Relaxed crystal structures

CF4 (C2/c), relaxed in optB86b-vdW:
{"group": "C2/c", "cell": {"a": 8.465, "b": 4.262, "c": 8.42, "beta": 121.27}, "sites": [["C", "4e", 0, -0.0623, 0.25], ["F", "8f", 0.0348, 0.2437, 0.8943], ["F", "8f", 0.1469, 0.1187, 0.2969]]}

PbCN2 (R-3m), relaxed in optB86b-vdW:
{"group": "R-3m", "cell": {"a": 3.95, "c": 15.36}, "sites": [["Pb", "3a", 0, 0, 0], ["C", "3b", 0, 0, 0.5], ["N", "6c", 0, 0, 0.4194]]}

Pb(CN)I (P3m1), relaxed in optB86b-vdW:
{"group": "P3m1", "cell": {"a": 4.373, "c": 6.971}, "sites": [["Pb", "1a", 0, 0, 0], ["I", "1b", "1/3", "2/3", 0.7234], ["N", "1c", "2/3", "1/3", 0.1566], ["C", "1c", "2/3", "1/3", 0.3274]]}

SnC2NH8I3 (Pm), relaxed in optB86b-vdW:
{"group": "Pm", "cell": {"a": 6.389, "b": 6.315, "c": 6.567, "beta": 83.03}, "sites": [["Sn", "1a", 0.03, 0, 0.03], ["I", "1a", 0.4961, 0, 0.9843], ["I", "1b", 0.9696, 0.5, 1.0293], ["I", "1a", 0.9855, 0, 0.4889], ["N", "1b", 0.6985, 0.5, 0.5873], ["C", "1b", 0.4618, 0.5, 0.6093], ["C", "1b", 0.3833, 0.5, 0.4013], ["H", "1b", 0.7556, 0.5, 0.7302], ["H", "2c", 0.7612, 0.3663, 0.5095], ["H", "2c", 0.411, 0.3587, 0.7002], ["H", "1b", 0.2098, 0.5, 0.4227], ["H", "2c", 0.4355, 0.358, 0.3114]]}

SnC2NH8I3 (P1), relaxed in optB86b-vdW:
{"group": "P1", "cell": {"a": 6.541, "b": 6.348, "c": 6.326, "alpha": 85.32, "beta": 82.63, "gamma": 90.19}, "sites": [["Sn", "1a", 0.03, 0.02, 0.03], ["I", "1a", 0.4834, 0.0313, 0.9945], ["I", "1a", 0.9686, 0.5149, 0.027], ["I", "1a", 0.9749, -0.0231, 0.5066], ["N", "1a", 0.6926, 0.4609, 0.5767], ["C", "1a", 0.4914, 0.5746, 0.5844], ["C", "1a", 0.3616, 0.4856, 0.4302], ["H", "1a", 0.7854, 0.5156, 0.6838], ["H", "1a", 0.7749, 0.4777, 0.4235], ["H", "1a", 0.6687, 0.3001, 0.6188], ["H", "1a", 0.5286, 0.7437, 0.5444], ["H", "1a", 0.4172, 0.5532, 0.7513], ["H", "1a", 0.2128, 0.5667, 0.4403], ["H", "1a", 0.4365, 0.5112, 0.2636], ["H", "1a", 0.3313, 0.3148, 0.4687]]}

PbSnC4N2H16I6 (P1), relaxed in optB86b-vdW:
{"group": "P1", "cell": {"a": 9.365, "b": 9.691, "c": 9.162, "alpha": 54.25, "beta": 54.72, "gamma": 57.05}, "sites": [["Sn", "1a", 0.0086, 0.0189, 0.0098], ["Pb", "1a", 0.5072, 0.5182, 0.5117], ["I", "1a", 0.7681, 0.223, 0.2625], ["I", "1a", 0.263, 0.7289, 0.7673], ["I", "1a", 0.2851, 0.7421, 0.226], ["I", "1a", 0.7919, 0.2371, 0.7266], ["I", "1a", 0.2556, 0.2509, 0.7207], ["I", "1a", 0.7561, 0.7579, 0.2203], ["N", "1a", 0.1756, 0.4033, 0.2878], ["N", "1a", 0.6766, 0.9001, 0.792], ["C", "1a", 0.3336, 0.2468, 0.2419], ["C", "1a", 0.8335, 0.7425, 0.7474], ["C", "1a", 0.2747, 0.1585, 0.2018], ["C", "1a", 0.7737, 0.6552, 0.7069], ["H", "1a", 0.2115, 0.4699, 0.3134], ["H", "1a", 0.7135, 0.966, 0.8174], ["H", "1a", 0.0632, 0.3631, 0.4099], ["H", "1a", 0.5634, 0.8609, 0.9139], ["H", "1a", 0.1329, 0.4972, 0.1717], ["H", "1a", 0.6343, 0.9935, 0.6757], ["H", "1a", 0.3752, 0.1559, 0.3676], ["H", "1a", 0.8741, 0.6517, 0.8737], ["H", "1a", 0.4474, 0.2995, 0.1152], ["H", "1a", 0.9482, 0.794, 0.6212], ["H", "1a", 0.3924, 0.0467, 0.1635], ["H", "1a", 0.8907, 0.5426, 0.6697], ["H", "1a", 0.163, 0.1037, 0.3309], ["H", "1a", 0.6609, 0.6018, 0.8355], ["H", "1a", 0.2276, 0.253, 0.0797], ["H", "1a", 0.728, 0.7499, 0.584]]}

PbC2NH8I2Br (P1), relaxed in optB86b-vdW:
{"group": "P1", "cell": {"a": 6.322, "b": 6.388, "c": 6.413, "alpha": 84.59, "beta": 79.89, "gamma": 88.68}, "sites": [["Pb", "1a", 0.99, 0.02, 0.02], ["Br", "1a", 0.4452, 0.0373, 0.9701], ["I", "1a", 0.9154, 0.5137, 0.0341], ["I", "1a", 0.9372, 0.9713, 0.5092], ["N", "1a", 0.633, 0.4643, 0.6036], ["C", "1a", 0.4477, 0.5944, 0.5451], ["C", "1a", 0.3159, 0.4651, 0.43], ["H", "1a", 0.7262, 0.545, 0.6879], ["H", "1a", 0.7324, 0.4194, 0.468], ["H", "1a", 0.5785, 0.3278, 0.6993], ["H", "1a", 0.5158, 0.7356, 0.4466], ["H", "1a", 0.3551, 0.644, 0.6946], ["H", "1a", 0.1788, 0.5597, 0.3895], ["H", "1a", 0.4105, 0.4167, 0.2806], ["H", "1a", 0.2528, 0.3225, 0.5296]]}

PbC2NH8I2Br (P1), relaxed in optB86b-vdW:
{"group": "P1", "cell": {"a": 6.478, "b": 6.069, "c": 6.354, "alpha": 85.43, "beta": 83.7, "gamma": 88.8}, "sites": [["Pb", "1a", 0.03, 0.02, 0.03], ["I", "1a", 0.5112, 0.0292, 0.9853], ["Br", "1a", 0.9694, 0.5167, 0.0447], ["I", "1a", 1.0115, 0.9817, 0.5229], ["N", "1a", 0.7135, 0.4828, 0.5927], ["C", "1a", 0.505, 0.5886, 0.5679], ["C", "1a", 0.4054, 0.4786, 0.3997], ["H", "1a", 0.7904, 0.5525, 0.7063], ["H", "1a", 0.8083, 0.4955, 0.4492], ["H", "1a", 0.6969, 0.3155, 0.6408], ["H", "1a", 0.5314, 0.7661, 0.5261], ["H", "1a", 0.4138, 0.569, 0.725], ["H", "1a", 0.2496, 0.5498, 0.3859], ["H", "1a", 0.4965, 0.5044, 0.243], ["H", "1a", 0.3888, 0.2994, 0.4408]]}

PbC2N2H7I2Br (P1), relaxed in optB86b-vdW:
{"group": "P1", "cell": {"a": 6.421, "b": 6.415, "c": 6.418, "alpha": 92.1, "beta": 81.47, "gamma": 98.42}, "sites": [["Pb", "1a", 0.02, 0.02, 0], ["Br", "1a", 0.4748, 0.0576, -0.037], ["I", "1a", 0.9807, 0.5275, -0.0044], ["I", "1a", 0.9774, 0.0298, 0.4924], ["C", "1a", 0.4966, 0.4986, 0.5265], ["C", "1a", 0.3751, 0.6219, 0.408], ["N", "1a", 0.5492, 0.5716, 0.7095], ["N", "1a", 0.5451, 0.3153, 0.4492], ["H", "1a", 0.6367, 0.4945, 0.7949], ["H", "1a", 0.6339, 0.2273, 0.522], ["H", "1a", 0.5141, 0.7159, 0.7657], ["H", "1a", 0.508, 0.2626, 0.3049], ["H", "1a", 0.3944, 0.7889, 0.4564], ["H", "1a", 0.4268, 0.6089, 0.2373], ["H", "1a", 0.2043, 0.558, 0.44]]}

PbSnC4N2H16I4Br2 (P1), relaxed in optB86b-vdW:
{"group": "P1", "cell": {"a": 9.466, "b": 9.843, "c": 9.133, "alpha": 53.31, "beta": 51.7, "gamma": 54.19}, "sites": [["Sn", "1a", 0.028, 0.9968, 0.9944], ["Pb", "1a", 0.5261, 0.4959, 0.4958], ["Br", "1a", 0.7862, 0.1842, 0.2454], ["Br", "1a", 0.2775, 0.6878, 0.7549], ["I", "1a", 0.3082, 0.7223, 0.2006], ["I", "1a", 0.8192, 0.2143, 0.6968], ["I", "1a", 0.2734, 0.2264, 0.7003], ["I", "1a", 0.7677, 0.7383, 0.2006], ["N", "1a", 0.2191, 0.3858, 0.2469], ["N", "1a", 0.7285, 0.8782, 0.7469], ["C", "1a", 0.3477, 0.2008, 0.2397], ["C", "1a", 0.8467, 0.6881, 0.7535], ["C", "1a", 0.2838, 0.1528, 0.1648], ["C", "1a", 0.7812, 0.6416, 0.6789], ["H", "1a", 0.2594, 0.4274, 0.2932], ["H", "1a", 0.7699, 0.9177, 0.7945], ["H", "1a", 0.0785, 0.3892, 0.3459], ["H", "1a", 0.5846, 0.8919, 0.8388], ["H", "1a", 0.2212, 0.4807, 0.1051], ["H", "1a", 0.7401, 0.9686, 0.6014], ["H", "1a", 0.3401, 0.1076, 0.3922], ["H", "1a", 0.8295, 0.6008, 0.9097], ["H", "1a", 0.4944, 0.2047, 0.1395], ["H", "1a", 0.9969, 0.682, 0.6591], ["H", "1a", 0.3814, 0.0196, 0.1536], ["H", "1a", 0.8705, 0.5039, 0.6794], ["H", "1a", 0.138, 0.1464, 0.2678], ["H", "1a", 0.6309, 0.6468, 0.7756], ["H", "1a", 0.2858, 0.2517, 0.0152], ["H", "1a", 0.7944, 0.734, 0.5243]]}

SnC2NH8I2Br (P1), relaxed in optB86b-vdW:
{"group": "P1", "cell": {"a": 5.926, "b": 6.407, "c": 6.522, "alpha": 84.3, "beta": 85.19, "gamma": 89.28}, "sites": [["Sn", "1a", 0.992, 0.022, 0.024], ["Br", "1a", 0.4641, 0.021, 0.9823], ["I", "1a", 0.9708, 0.506, -0.0177], ["I", "1a", 0.9748, 0.9775, 0.4799], ["N", "1a", 0.5057, 0.6252, 0.6757], ["C", "1a", 0.5669, 0.4627, 0.5297], ["C", "1a", 0.4068, 0.475, 0.3602], ["H", "1a", 0.6164, 0.6162, 0.7927], ["H", "1a", 0.7439, 0.4927, 0.4691], ["H", "1a", 0.5593, 0.3102, 0.6238], ["H", "1a", 0.5184, 0.7758, 0.602], ["H", "1a", 0.3415, 0.604, 0.7455], ["H", "1a", 0.4179, 0.6283, 0.2666], ["H", "1a", 0.4504, 0.3517, 0.2573], ["H", "1a", 0.23, 0.4498, 0.4244]]}

Pb2SnC6N3H24I7Br2 (P1), relaxed in optB86b-vdW:
{"group": "P1", "cell": {"a": 8.987, "b": 8.591, "c": 12.021, "alpha": 93.52, "beta": 87.84, "gamma": 123.78}, "sites": [["Sn", "1a", 0.9878, 0.9913, 0.0139], ["Pb", "1a", 0.6513, 0.3226, 0.3436], ["Pb", "1a", 0.3001, 0.6441, 0.6728], ["Br", "1a", 0.2884, 0.1749, 0.1446], ["Br", "1a", 0.957, 0.512, 0.4824], ["I", "1a", 0.6297, 0.8322, 0.8169], ["I", "1a", 0.7681, 0.1219, 0.1523], ["I", "1a", 0.4238, 0.4467, 0.4843], ["I", "1a", 0.1009, 0.792, 0.8238], ["I", "1a", 0.798, 0.6334, 0.1386], ["I", "1a", 0.4631, 0.9603, 0.4714], ["I", "1a", 0.1312, 0.292, 0.8084], ["N", "1a", 0.0631, 0.9606, 0.5667], ["N", "1a", 0.7457, 0.3122, 0.899], ["N", "1a", 0.4053, 0.6325, 0.2294], ["C", "1a", 0.9154, 0.9775, 0.529], ["C", "1a", 0.5839, 0.3061, 0.8636], ["C", "1a", 0.2471, 0.6367, 0.1987], ["C", "1a", 0.9178, 0.9797, 0.4032], ["C", "1a", 0.5851, 0.3134, 0.7381], ["C", "1a", 0.2468, 0.6522, 0.0741], ["H", "1a", 0.0663, 0.9578, 0.6531], ["H", "1a", 0.7494, 0.3042, 0.9848], ["H", "1a", 0.4112, 0.6213, 0.3148], ["H", "1a", 0.187, 0.0728, 0.541], ["H", "1a", 0.8628, 0.4361, 0.8757], ["H", "1a", 0.5244, 0.7535, 0.2057], ["H", "1a", 0.0469, 0.8368, 0.5331], ["H", "1a", 0.7462, 0.1994, 0.862], ["H", "1a", 0.3985, 0.5172, 0.1899], ["H", "1a", 0.9369, 0.1067, 0.57], ["H", "1a", 0.5893, 0.4258, 0.907], ["H", "1a", 0.2585, 0.7565, 0.2464], ["H", "1a", 0.7896, 0.8572, 0.5611], ["H", "1a", 0.466, 0.1756, 0.894], ["H", "1a", 0.1271, 0.5067, 0.2279], ["H", "1a", 0.8059, 0.9862, 0.3761], ["H", "1a", 0.4642, 0.304, 0.7122], ["H", "1a", 0.1283, 0.6503, 0.0516], ["H", "1a", 0.0431, 0.1025, 0.3722], ["H", "1a", 0.7024, 0.446, 0.709], ["H", "1a", 0.3665, 0.7844, 0.0466], ["H", "1a", 0.9022, 0.8519, 0.364], ["H", "1a", 0.5858, 0.1959, 0.6962], ["H", "1a", 0.2418, 0.5345, 0.0277]]}

PbC2NH8I2Br (P1), relaxed in r2SCAN:
{"group": "P1", "cell": {"a": 6.596, "b": 6.444, "c": 6.417, "alpha": 85.99, "beta": 80.21, "gamma": 90.47}, "sites": [["Pb", "1a", 0.99, 0.02, 0.02], ["Br", "1a", 0.4178, 0.0467, 0.9557], ["I", "1a", 0.9118, 0.5067, 0.0326], ["I", "1a", 0.9353, 0.977, 0.5116], ["N", "1a", 0.6273, 0.4564, 0.5974], ["C", "1a", 0.452, 0.5905, 0.5558], ["C", "1a", 0.3236, 0.4811, 0.4225], ["H", "1a", 0.7182, 0.5254, 0.6894], ["H", "1a", 0.7194, 0.4251, 0.4576], ["H", "1a", 0.5736, 0.3168, 0.6775], ["H", "1a", 0.5195, 0.7369, 0.4782], ["H", "1a", 0.365, 0.6219, 0.7102], ["H", "1a", 0.1963, 0.5797, 0.3942], ["H", "1a", 0.4131, 0.4499, 0.2688], ["H", "1a", 0.2594, 0.3338, 0.5019]]}
